Relaxed surfaces of BaCuYS3 (Cmcm)

Miller indices refer to the conventional cell with roughly a = 4.0 Å, b = 13.4 Å, c = 10.2 Å. A slab's termination, or an adsorbate's site, needn't be the most stable one. Unless it was free, the lattice is the bulk crystal's, which may come from another functional.

A (130) slab (8 Ba, 8 Cu, 24 S and 8 Y atoms), relaxed in r2SCAN+rVV10:
48
Lattice="8.9971 0 0 0 10.1897 0 0 0 27.1326" pbc="T T F"
Cu 5.241 2.547 8.407
S 2.979 2.547 8.505
Ba 8.867 2.547 8.517
S 6.305 0.623 8.768
S 6.305 4.472 8.768
Y 3.725 0.049 9.295
Y 3.725 5.046 9.295
S 1.052 5.678 9.396
S 1.052 9.607 9.396
S 4.303 7.642 9.588
Ba 7.519 7.642 9.579
Cu 2.006 7.642 10.198
Cu 2.683 2.547 10.886
S 0.378 2.547 11.522
Ba 6.285 2.547 11.467
S 3.675 0.666 11.847
S 3.675 4.429 11.847
Y 0.987 5.112 12.069
Y 0.987 10.173 12.069
S 7.352 5.754 12.352
S 7.352 9.531 12.352
S 1.67 7.642 12.62
Ba 4.802 7.642 12.674
Cu 8.364 7.642 13.224
Cu 0.001 2.547 13.908
Ba 3.562 2.547 14.459
S 6.694 2.547 14.513
S 1.012 0.659 14.781
S 1.012 4.436 14.781
Y 7.378 0.017 15.063
Y 7.378 5.078 15.063
S 4.689 5.761 15.285
S 4.689 9.523 15.285
S 7.986 7.642 15.61
Ba 2.08 7.642 15.665
Cu 5.682 7.642 16.246
Cu 6.358 2.547 16.935
S 4.061 2.547 17.545
Ba 0.845 2.547 17.554
S 7.313 0.583 17.736
S 7.313 4.512 17.736
Y 4.64 5.143 17.838
Y 4.64 10.141 17.838
S 2.059 5.718 18.364
S 2.059 9.566 18.364
S 5.386 7.642 18.628
Ba 8.495 7.642 18.616
Cu 3.124 7.642 18.726

A (011) slab (6 Ba, 6 Cu, 18 S and 6 Y atoms), relaxed in r2SCAN+rVV10:
36
Lattice="3.9951 0 0 0 16.8516 0 0 0 28.5068" pbc="T T F"
Cu 0 0.249 8.226
S 1.998 1.333 8.501
S 0 14.83 8.707
S 1.998 5.779 9.614
Ba 0 3.102 10.123
Y 1.998 15.959 10.067
Y 0 7.549 10.201
S 1.998 9.443 10.235
Ba 0 11.933 10.386
S 1.998 13.805 11.749
S 0 0.198 11.787
Cu 1.998 5.699 11.915
Cu 0 14.852 12.522
S 1.998 3.508 12.67
S 0 6.798 12.718
S 0 11.131 13.641
Ba 1.998 0.391 14.191
Y 0 4.529 14.253
Ba 1.998 8.667 14.316
Y 1.998 12.954 14.253
S 0 14.778 14.865
S 0 2.259 15.789
S 1.998 5.549 15.836
Cu 0 11.057 15.985
Cu 1.998 3.358 16.591
S 0 8.859 16.72
S 1.998 12.104 16.758
Ba 0 13.976 18.121
Y 0 1.508 18.306
S 1.998 16.466 18.272
Ba 0 5.956 18.384
Y 1.998 9.95 18.44
S 1.998 3.278 18.892
S 0 11.079 19.8
S 1.998 7.725 20.006
Cu 0 8.808 20.281
